Relaxed structures from a DFT study of Hf on Ru's site at the prismatic ⟨a⟩ edge dislocation in Ru (P63/mmc)

They can include metastable forms and reference structures, such as a clean host or a free molecule. Learned potentials proposed many of the starting structures, and made any amorphous part.

The defect in the dipole's cell (HfRu647), relaxed in PBEsol with the first 422 atoms held:
648
Lattice="36.5623 0 0 1.2785 27.9945 0 0 0 8.4954" pbc="T T T"
Ru 33.139 1.44 0.001
Ru 16.396 1.511 0.001
Ru 13.59 1.647 0.001
Ru 35.95 1.571 0.001
Ru 2.203 1.706 0.001
Ru 5.069 1.844 0.001
Ru 10.767 1.772 0.001
Ru 7.897 1.909 0.001
Ru 20.654 3.629 0.001
Ru 28.887 3.576 0.001
Ru 17.89 3.741 0.001
Ru 31.65 3.666 0.001
Ru 34.426 3.784 0.001
Ru 0.657 3.914 0.001
Ru 15.121 3.865 0.001
Ru 12.313 3.998 0.001
Ru 3.474 4.056 0.001
Ru 9.509 4.143 0.001
Ru 6.395 4.243 0.001
Ru 22.066 5.915 0.001
Ru 24.777 5.869 0.001
Ru 27.488 5.876 0.001
Ru 30.207 5.932 0.001
Ru 19.352 6 0.001
Ru 32.933 6.026 0.001
Ru 16.627 6.112 0.001
Ru 35.669 6.143 0.001
Ru 13.882 6.231 0.001
Ru 1.887 6.271 0.001
Ru 4.671 6.44 0
Ru 8.126 6.424 0.002
Ru 11.076 6.373 0.001
Ru 23.445 8.224 0.001
Ru 26.122 8.202 0.002
Ru 28.802 8.229 0.001
Ru 20.774 8.295 0.001
Ru 31.477 8.304 0.001
Ru 18.115 8.397 0.001
Ru 34.137 8.417 0.001
Ru 15.479 8.521 0.001
Ru 36.764 8.554 0.001
Ru 2.775 8.739 0.001
Ru 12.884 8.674 0.001
Ru 5.314 8.927 0
Ru 10.343 8.872 0.001
Ru 7.816 8.973 0
Ru 24.787 10.545 0.002
Ru 27.44 10.544 0.001
Ru 22.142 10.601 0.001
Ru 30.089 10.6 0.002
Ru 19.509 10.702 0.001
Ru 32.725 10.705 0.001
Ru 16.89 10.828 0.001
Ru 35.343 10.842 0.001
Ru 1.378 11.002 0.001
Ru 14.286 10.968 0.001
Ru 11.699 11.111 0
Ru 3.963 11.15 0
Ru 9.12 11.232 0
Ru 6.54 11.268 0
Ru 18.256 13.143 0.001
Ru 33.964 13.14 0.001
Ru 15.657 13.281 0.001
Ru 36.562 13.297 0.001
Ru 2.6 13.446 0.001
Ru 13.059 13.422 0.001
Ru 10.453 13.534 0
Ru 5.211 13.555 0
Ru 7.834 13.588 0
Ru 17.01 15.596 0.001
Ru 35.2 15.591 0.001
Ru 1.245 15.732 0.001
Ru 14.404 15.726 0.001
Ru 3.868 15.844 0.001
Ru 11.784 15.834 0.001
Ru 6.508 15.903 0
Ru 9.151 15.898 0
Ru 15.769 18.034 0.001
Ru 36.43 18.025 0.001
Ru 2.503 18.141 0.001
Ru 13.133 18.141 0.001
Ru 5.159 18.216 0.001
Ru 7.822 18.243 0
Ru 10.483 18.217 0.001
Ru 1.092 20.422 0.001
Ru 14.523 20.439 0.001
Ru 3.776 20.514 0.001
Ru 11.845 20.524 0.001
Ru 6.469 20.566 0.001
Ru 9.158 20.57 0.001
Ru 2.343 22.786 0.001
Ru 13.249 22.813 0.001
Ru 5.077 22.868 0.001
Ru 7.804 22.904 0.001
Ru 10.526 22.884 0.001
Ru 37.432 25.022 0.001
Ru 3.651 25.136 0.001
Ru 14.694 25.067 0.001
Ru 6.417 25.216 0.001
Ru 9.171 25.229 0.001
Ru 11.925 25.176 0.001
Ru 35.924 27.229 0.001
Ru 16.175 27.292 0.001
Ru 2.173 27.36 0.001
Ru 13.38 27.418 0.001
Ru 4.981 27.483 0.001
Ru 10.567 27.534 0.001
Ru 7.786 27.562 0.001
Ru 14.957 0.839 2.125
Ru 34.579 0.771 2.125
Ru 0.827 0.902 2.125
Ru 3.659 1.037 2.125
Ru 12.157 0.965 2.125
Ru 6.496 1.134 2.125
Ru 9.307 1.102 2.125
Ru 19.245 2.928 2.125
Ru 30.288 2.863 2.125
Ru 16.472 3.05 2.125
Ru 33.07 2.978 2.125
Ru 35.86 3.106 2.125
Ru 2.108 3.243 2.125
Ru 13.678 3.187 2.125
Ru 10.872 3.315 2.124
Ru 4.968 3.399 2.125
Ru 7.934 3.515 2.124
Ru 23.413 5.112 2.125
Ru 26.134 5.093 2.125
Ru 28.861 5.13 2.125
Ru 20.689 5.183 2.125
Ru 31.595 5.213 2.125
Ru 17.957 5.288 2.125
Ru 34.339 5.323 2.125
Ru 0.541 5.446 2.125
Ru 15.217 5.404 2.125
Ru 12.43 5.527 2.125
Ru 3.346 5.568 2.125
Ru 6.318 5.638 2.125
Ru 9.603 5.611 2.124
Ru 24.779 7.427 2.125
Ru 27.469 7.432 2.125
Ru 22.092 7.472 2.125
Ru 30.161 7.484 2.125
Ru 19.414 7.556 2.125
Ru 32.845 7.577 2.125
Ru 16.748 7.666 2.125
Ru 35.508 7.695 2.125
Ru 1.57 7.84 2.125
Ru 14.112 7.795 2.125
Ru 4.108 8.04 2.125
Ru 6.596 8.019 2.122
Ru 11.534 7.96 2.124
Ru 9.025 8.075 2.125
Ru 23.453 9.779 2.125
Ru 26.115 9.755 2.125
Ru 28.778 9.782 2.125
Ru 20.803 9.855 2.125
Ru 31.433 9.858 2.125
Ru 18.169 9.961 2.125
Ru 34.069 9.974 2.125
Ru 15.552 10.085 2.125
Ru 36.681 10.11 2.125
Ru 12.957 10.219 2.124
Ru 2.706 10.267 2.124
Ru 5.28 10.43 2.124
Ru 10.38 10.374 2.124
Ru 7.823 10.495 2.124
Ru 19.533 12.269 2.125
Ru 32.691 12.267 2.125
Ru 16.926 12.399 2.125
Ru 35.298 12.409 2.125
Ru 14.328 12.541 2.125
Ru 1.331 12.571 2.125
Ru 3.927 12.704 2.124
Ru 11.735 12.678 2.124
Ru 6.529 12.803 2.124
Ru 9.135 12.777 2.124
Ru 15.679 14.852 2.125
Ru 36.534 14.86 2.125
Ru 2.579 14.997 2.124
Ru 13.073 14.981 2.124
Ru 5.198 15.096 2.124
Ru 7.83 15.126 2.124
Ru 10.457 15.081 2.124
Ru 1.212 17.295 2.125
Ru 14.427 17.294 2.125
Ru 3.847 17.399 2.124
Ru 11.796 17.395 2.124
Ru 6.497 17.454 2.124
Ru 9.149 17.451 2.124
Ru 2.46 19.695 2.125
Ru 13.163 19.7 2.124
Ru 5.136 19.769 2.124
Ru 7.815 19.795 2.124
Ru 10.493 19.772 2.124
Ru 1.005 21.973 2.125
Ru 14.585 21.995 2.125
Ru 3.73 22.066 2.125
Ru 6.45 22.121 2.124
Ru 9.16 22.127 2.124
Ru 11.872 22.081 2.124
Ru 2.289 24.333 2.125
Ru 5.052 24.422 2.124
Ru 10.537 24.442 2.125
Ru 13.284 24.367 2.125
Ru 7.796 24.463 2.124
Ru 14.748 26.611 2.125
Ru 37.363 26.559 2.125
Ru 3.606 26.682 2.125
Ru 11.949 26.733 2.125
Ru 6.4 26.777 2.125
Ru 9.174 26.795 2.124
Ru 33.139 1.44 4.249
Ru 16.396 1.511 4.249
Ru 13.59 1.647 4.249
Ru 35.95 1.571 4.249
Ru 2.203 1.706 4.249
Ru 5.069 1.844 4.248
Ru 10.767 1.772 4.249
Ru 7.897 1.909 4.248
Ru 20.654 3.629 4.249
Ru 28.887 3.576 4.249
Ru 17.89 3.741 4.249
Ru 31.65 3.666 4.249
Ru 34.426 3.784 4.249
Ru 0.657 3.914 4.249
Ru 15.121 3.864 4.249
Ru 12.313 3.998 4.249
Ru 3.474 4.056 4.248
Ru 9.509 4.143 4.249
Ru 6.395 4.243 4.249
Ru 22.066 5.915 4.249
Ru 24.777 5.869 4.249
Ru 27.488 5.876 4.249
Ru 30.207 5.932 4.249
Ru 19.352 6 4.249
Ru 32.933 6.026 4.249
Ru 16.627 6.112 4.249
Ru 35.669 6.143 4.249
Ru 13.882 6.231 4.248
Ru 1.887 6.271 4.248
Ru 4.671 6.439 4.248
Ru 8.126 6.424 4.25
Ru 11.076 6.373 4.249
Ru 23.445 8.224 4.249
Ru 26.122 8.202 4.249
Ru 28.802 8.229 4.249
Ru 20.774 8.295 4.249
Ru 31.477 8.304 4.249
Ru 18.115 8.397 4.249
Ru 34.137 8.417 4.249
Ru 15.479 8.521 4.249
Ru 36.764 8.554 4.249
Ru 2.775 8.739 4.248
Ru 12.884 8.674 4.248
Ru 5.314 8.927 4.248
Ru 10.343 8.872 4.249
Ru 7.816 8.973 4.247
Ru 24.787 10.545 4.249
Ru 27.44 10.544 4.249
Ru 22.142 10.601 4.249
Ru 30.089 10.6 4.249
Ru 19.509 10.702 4.249
Ru 32.725 10.705 4.249
Ru 16.89 10.828 4.249
Ru 35.343 10.842 4.249
Ru 1.378 11.002 4.248
Ru 14.286 10.968 4.249
Ru 11.699 11.111 4.248
Ru 3.963 11.15 4.248
Ru 9.12 11.232 4.248
Ru 6.54 11.268 4.248
Ru 18.256 13.143 4.249
Ru 33.964 13.14 4.249
Ru 15.657 13.281 4.249
Ru 36.562 13.297 4.249
Ru 2.6 13.446 4.248
Ru 13.059 13.422 4.248
Ru 10.453 13.534 4.248
Ru 5.211 13.555 4.248
Ru 7.834 13.588 4.248
Ru 17.01 15.596 4.249
Ru 35.2 15.591 4.249
Ru 1.245 15.732 4.248
Ru 14.404 15.726 4.248
Ru 3.868 15.844 4.248
Ru 11.784 15.834 4.248
Ru 6.508 15.903 4.248
Ru 9.151 15.898 4.248
Ru 15.769 18.034 4.249
Ru 36.43 18.025 4.249
Ru 2.503 18.141 4.248
Ru 13.133 18.141 4.248
Ru 5.159 18.216 4.248
Ru 7.822 18.243 4.248
Ru 10.483 18.217 4.248
Ru 1.092 20.422 4.249
Ru 14.523 20.439 4.248
Ru 3.776 20.514 4.248
Ru 11.845 20.524 4.248
Ru 6.469 20.566 4.248
Ru 9.158 20.57 4.248
Ru 2.343 22.786 4.249
Ru 13.249 22.813 4.248
Ru 5.077 22.868 4.248
Ru 7.804 22.904 4.248
Ru 10.526 22.884 4.248
Ru 37.432 25.022 4.249
Ru 3.651 25.136 4.249
Ru 14.694 25.067 4.249
Ru 6.417 25.216 4.248
Ru 9.171 25.229 4.248
Ru 11.925 25.176 4.248
Ru 35.924 27.229 4.249
Ru 16.175 27.292 4.249
Ru 2.173 27.36 4.249
Ru 13.38 27.418 4.249
Ru 4.981 27.483 4.249
Ru 10.567 27.534 4.248
Ru 7.786 27.562 4.248
Ru 14.957 0.839 6.372
Ru 34.579 0.771 6.373
Ru 0.827 0.902 6.372
Ru 3.659 1.037 6.372
Ru 12.157 0.965 6.373
Ru 6.496 1.134 6.372
Ru 9.307 1.102 6.372
Ru 19.245 2.928 6.373
Ru 30.288 2.863 6.373
Ru 16.472 3.05 6.373
Ru 33.07 2.978 6.373
Ru 35.86 3.106 6.372
Ru 2.108 3.243 6.372
Ru 13.678 3.187 6.373
Ru 10.872 3.315 6.372
Ru 4.968 3.399 6.372
Ru 7.934 3.515 6.372
Ru 23.413 5.112 6.373
Ru 26.134 5.093 6.373
Ru 28.861 5.13 6.373
Ru 20.689 5.183 6.373
Ru 31.595 5.213 6.373
Ru 17.957 5.288 6.373
Ru 34.339 5.323 6.372
Ru 0.541 5.446 6.372
Ru 15.217 5.404 6.373
Ru 12.43 5.527 6.373
Ru 3.346 5.568 6.373
Ru 6.318 5.638 6.373
Ru 9.602 5.611 6.372
Ru 24.779 7.427 6.373
Ru 27.469 7.432 6.373
Ru 22.092 7.472 6.373
Ru 30.161 7.484 6.373
Ru 19.414 7.556 6.373
Ru 32.845 7.577 6.372
Ru 16.748 7.666 6.373
Ru 35.508 7.695 6.373
Ru 1.57 7.84 6.373
Ru 14.112 7.795 6.372
Ru 4.108 8.04 6.372
Ru 6.596 8.019 6.37
Ru 11.534 7.96 6.372
Ru 9.025 8.075 6.372
Ru 23.453 9.779 6.373
Ru 26.115 9.755 6.373
Ru 28.778 9.782 6.373
Ru 20.803 9.855 6.373
Ru 31.433 9.858 6.373
Ru 18.169 9.961 6.373
Ru 34.069 9.974 6.373
Ru 15.552 10.085 6.372
Ru 36.681 10.11 6.372
Ru 12.957 10.219 6.372
Ru 2.706 10.267 6.372
Ru 5.28 10.43 6.371
Ru 10.38 10.374 6.372
Ru 7.823 10.495 6.371
Ru 19.533 12.269 6.373
Ru 32.691 12.267 6.373
Ru 16.926 12.399 6.372
Ru 35.298 12.409 6.372
Ru 14.328 12.541 6.372
Ru 1.331 12.571 6.372
Ru 3.927 12.704 6.372
Ru 11.735 12.678 6.372
Ru 6.529 12.803 6.371
Ru 9.135 12.777 6.371
Ru 15.679 14.852 6.372
Ru 36.534 14.86 6.372
Ru 2.579 14.997 6.372
Ru 13.073 14.981 6.372
Ru 5.198 15.096 6.371
Ru 7.83 15.126 6.372
Ru 10.457 15.081 6.371
Ru 1.212 17.295 6.372
Ru 14.427 17.294 6.372
Ru 3.847 17.399 6.372
Ru 11.796 17.395 6.372
Ru 6.497 17.454 6.372
Ru 9.149 17.451 6.372
Ru 2.46 19.695 6.372
Ru 13.163 19.7 6.372
Ru 5.136 19.769 6.372
Ru 7.815 19.795 6.372
Ru 10.493 19.772 6.372
Ru 1.005 21.973 6.372
Ru 14.585 21.995 6.372
Ru 3.73 22.066 6.372
Ru 6.45 22.121 6.372
Ru 9.16 22.127 6.372
Ru 11.872 22.081 6.372
Ru 2.289 24.333 6.372
Ru 5.052 24.422 6.372
Ru 10.537 24.442 6.372
Ru 13.284 24.367 6.372
Ru 7.796 24.463 6.372
Ru 14.748 26.611 6.372
Ru 37.363 26.559 6.372
Ru 3.606 26.682 6.372
Ru 11.949 26.733 6.372
Ru 6.4 26.777 6.372
Ru 9.174 26.795 6.372
Ru 22.001 1.241 0.001
Ru 24.768 1.18 0.002
Ru 27.536 1.205 0.002
Ru 30.338 1.322 0.001
Ru 19.191 1.387 0.001
Ru 23.403 3.545 0.001
Ru 26.14 3.526 0.001
Ru 23.478 12.914 0.002
Ru 26.106 12.872 0.002
Ru 28.738 12.906 0.001
Ru 20.864 13.015 0.001
Ru 31.355 13.005 0.001
Ru 24.798 15.219 0.002
Ru 27.406 15.2 0.002
Ru 22.199 15.319 0.002
Ru 30.008 15.303 0.002
Ru 32.602 15.432 0.001
Ru 19.608 15.452 0.001
Ru 26.103 17.493 0.003
Ru 31.23 17.737 0.001
Ru 20.97 17.768 0.001
Ru 18.379 17.906 0.001
Ru 33.817 17.887 0.001
Ru 22.382 20.041 0.001
Ru 27.316 19.968 0.021
Ru 19.808 20.2 0.004
Ru 32.373 20.168 0
Ru 17.18 20.327 0.001
Ru 34.998 20.302 0.001
Ru 24.171 22.314 0.036
Ru 27.89 22.262 0.037
Ru 30.681 22.435 0.001
Ru 21.441 22.471 0.002
Ru 18.688 22.591 0.001
Ru 33.446 22.554 0.001
Ru 15.97 22.709 0.001
Ru 36.176 22.677 0.002
Ru 29.055 24.63 0.017
Ru 23.012 24.69 0.01
Ru 20.237 24.815 0
Ru 31.87 24.767 0.001
Ru 17.452 24.95 0.002
Ru 34.663 24.901 0.002
Ru 24.652 26.839 0
Ru 21.764 27.031 0.004
Ru 30.311 26.97 0.008
Ru 33.128 27.106 0.001
Ru 18.971 27.162 0.002
Ru 24.896 19.932 0.053
Ru 23.387 0.43 2.125
Ru 26.146 0.407 2.126
Ru 28.967 0.518 2.125
Ru 20.556 0.577 2.125
Ru 31.77 0.645 2.125
Ru 17.763 0.707 2.125
Ru 22.019 2.807 2.125
Ru 24.769 2.755 2.125
Ru 27.519 2.771 2.125
Ru 24.786 12.099 2.125
Ru 27.43 12.096 2.125
Ru 22.152 12.162 2.125
Ru 30.068 12.157 2.125
Ru 26.101 14.413 2.126
Ru 28.726 14.447 2.125
Ru 23.48 14.46 2.125
Ru 20.875 14.571 2.125
Ru 31.335 14.556 2.125
Ru 18.278 14.712 2.125
Ru 33.934 14.705 2.125
Ru 27.395 16.733 2.126
Ru 24.807 16.763 2.125
Ru 22.232 16.884 2.125
Ru 29.968 16.86 2.126
Ru 19.643 17.021 2.125
Ru 32.559 16.995 2.125
Ru 17.043 17.164 2.125
Ru 35.157 17.156 2.125
Ru 26.121 19.02 2.126
Ru 23.578 19.124 2.125
Ru 28.619 19.084 2.126
Ru 21.039 19.322 2.126
Ru 31.158 19.281 2.125
Ru 33.737 19.445 2.125
Ru 18.446 19.47 2.125
Ru 15.818 19.595 2.125
Ru 36.364 19.579 2.125
Ru 29.458 21.525 2.125
Ru 22.724 21.593 2.125
Ru 25.742 21.58 2.127
Ru 32.116 21.739 2.125
Ru 20.012 21.768 2.125
Ru 17.287 21.88 2.125
Ru 34.863 21.851 2.125
Ru 27.65 23.724 2.125
Ru 24.373 23.845 2.124
Ru 21.592 24.004 2.124
Ru 30.51 23.957 2.126
Ru 18.795 24.134 2.125
Ru 33.318 24.091 2.125
Ru 36.087 24.216 2.125
Ru 16.04 24.255 2.125
Ru 26.057 25.994 2.126
Ru 23.163 26.22 2.125
Ru 28.882 26.154 2.125
Ru 31.768 26.3 2.125
Ru 20.333 26.353 2.125
Ru 34.564 26.436 2.125
Ru 17.535 26.489 2.125
Ru 22.001 1.241 4.249
Ru 24.768 1.181 4.249
Ru 27.536 1.205 4.249
Ru 30.338 1.322 4.249
Ru 19.191 1.387 4.25
Ru 23.403 3.545 4.249
Ru 26.14 3.526 4.249
Ru 23.478 12.914 4.249
Ru 26.106 12.872 4.249
Ru 28.738 12.906 4.25
Ru 20.864 13.014 4.25
Ru 31.356 13.005 4.25
Ru 24.798 15.219 4.248
Ru 27.406 15.201 4.25
Ru 22.198 15.319 4.249
Ru 30.008 15.302 4.25
Ru 32.602 15.432 4.249
Ru 19.608 15.452 4.249
Ru 26.103 17.493 4.249
Ru 31.23 17.737 4.25
Ru 20.97 17.768 4.25
Ru 18.379 17.906 4.25
Ru 33.817 17.887 4.249
Ru 24.896 19.932 4.199
Ru 22.382 20.041 4.25
Ru 27.316 19.967 4.231
Ru 19.808 20.2 4.247
Ru 32.373 20.167 4.25
Ru 17.18 20.327 4.249
Ru 34.997 20.302 4.249
Ru 24.172 22.315 4.215
Ru 27.891 22.261 4.213
Ru 30.681 22.435 4.25
Ru 21.441 22.471 4.247
Ru 18.688 22.591 4.249
Ru 33.446 22.555 4.249
Ru 15.97 22.709 4.248
Ru 36.176 22.677 4.249
Ru 29.055 24.63 4.233
Ru 23.011 24.69 4.241
Ru 20.237 24.815 4.249
Ru 31.871 24.767 4.249
Ru 17.451 24.95 4.248
Ru 34.663 24.901 4.248
Ru 21.764 27.031 4.247
Ru 30.311 26.969 4.242
Ru 33.128 27.106 4.249
Ru 18.971 27.162 4.248
Ru 23.549 17.624 4.255
Ru 28.65 17.588 4.254
Ru 29.827 19.973 4.253
Ru 26.059 24.323 4.288
Ru 24.652 26.84 4.25
Ru 27.435 26.82 4.252
Ru 23.388 0.428 6.373
Ru 26.146 0.409 6.373
Ru 28.969 0.516 6.373
Ru 20.559 0.571 6.373
Ru 31.771 0.645 6.373
Ru 17.762 0.706 6.372
Ru 22.018 2.808 6.373
Ru 24.769 2.754 6.373
Ru 27.521 2.772 6.373
Ru 24.786 12.1 6.373
Ru 27.43 12.097 6.373
Ru 22.152 12.161 6.373
Ru 30.068 12.156 6.373
Ru 26.101 14.412 6.373
Ru 23.482 14.462 6.373
Ru 28.723 14.452 6.373
Ru 20.876 14.574 6.373
Ru 31.333 14.559 6.373
Ru 18.278 14.712 6.373
Ru 33.934 14.705 6.373
Ru 27.391 16.737 6.373
Ru 24.806 16.758 6.373
Ru 22.231 16.892 6.373
Ru 29.967 16.866 6.373
Ru 19.643 17.02 6.373
Ru 32.558 16.997 6.373
Ru 17.043 17.165 6.373
Ru 35.156 17.156 6.373
Ru 26.096 19.032 6.373
Ru 28.599 19.111 6.373
Ru 23.594 19.152 6.373
Ru 21.041 19.322 6.373
Ru 31.154 19.279 6.373
Ru 33.736 19.446 6.373
Ru 18.448 19.472 6.373
Ru 15.818 19.595 6.372
Ru 36.364 19.579 6.373
Ru 29.445 21.542 6.373
Ru 22.694 21.587 6.372
Hf 25.997 21.722 6.373
Ru 32.121 21.738 6.373
Ru 20.012 21.768 6.373
Ru 17.287 21.88 6.373
Ru 34.862 21.852 6.373
Ru 24.313 23.839 6.372
Ru 27.779 23.777 6.373
Ru 21.596 24.004 6.373
Ru 30.503 23.963 6.373
Ru 18.79 24.134 6.372
Ru 33.326 24.091 6.373
Ru 36.085 24.217 6.373
Ru 16.041 24.255 6.372
Ru 26.052 26 6.373
Ru 23.152 26.218 6.372
Ru 28.918 26.169 6.373
Ru 31.765 26.304 6.373
Ru 20.33 26.355 6.372
Ru 34.566 26.435 6.373
Ru 17.535 26.489 6.372
Ru 23.549 17.624 8.491
Ru 28.651 17.587 8.493
Ru 29.828 19.972 8.493
Ru 26.057 24.324 8.459
Ru 27.435 26.82 8.494
